Relaxed surfaces of GaS (R-3m)

Miller indices refer to the conventional cell with roughly a = 3.6 Å, c = 23.2 Å. A slab's termination, or an adsorbate's site, needn't be the most stable one. Unless it was free, the lattice is the bulk crystal's, which may come from another functional.

A (0001) slab (4 Ga and 4 S atoms), relaxed in r2SCAN+rVV10:
8
Lattice="3.6207 0 0 -1.8103 3.1356 0 0 0 26.3194" pbc="T T F"
S 0 0 7.026
Ga 0 2.09 8.079
Ga 0 2.09 10.513
S 1.81 1.045 11.565
S 0 2.09 14.755
Ga 1.81 1.045 15.806
Ga 1.81 1.045 18.241
S 0 0 19.293

A (0001) slab (6 Ga and 6 S atoms), relaxed in r2SCAN+rVV10 with the first 4 atoms held:
12
Lattice="3.6207 0 0 -1.8103 3.1356 0 0 0 34.0733" pbc="T T F"
S 0 2.09 14.724
Ga 1.81 1.045 15.81
Ga 1.81 1.045 18.263
S 0 0 19.349
S 0 0 7.026
Ga 0 2.09 8.079
Ga 0 2.09 10.513
S 1.81 1.045 11.565
S 1.81 1.045 22.509
Ga 0 0 23.56
Ga 0 0 25.994
S 0 2.09 27.047
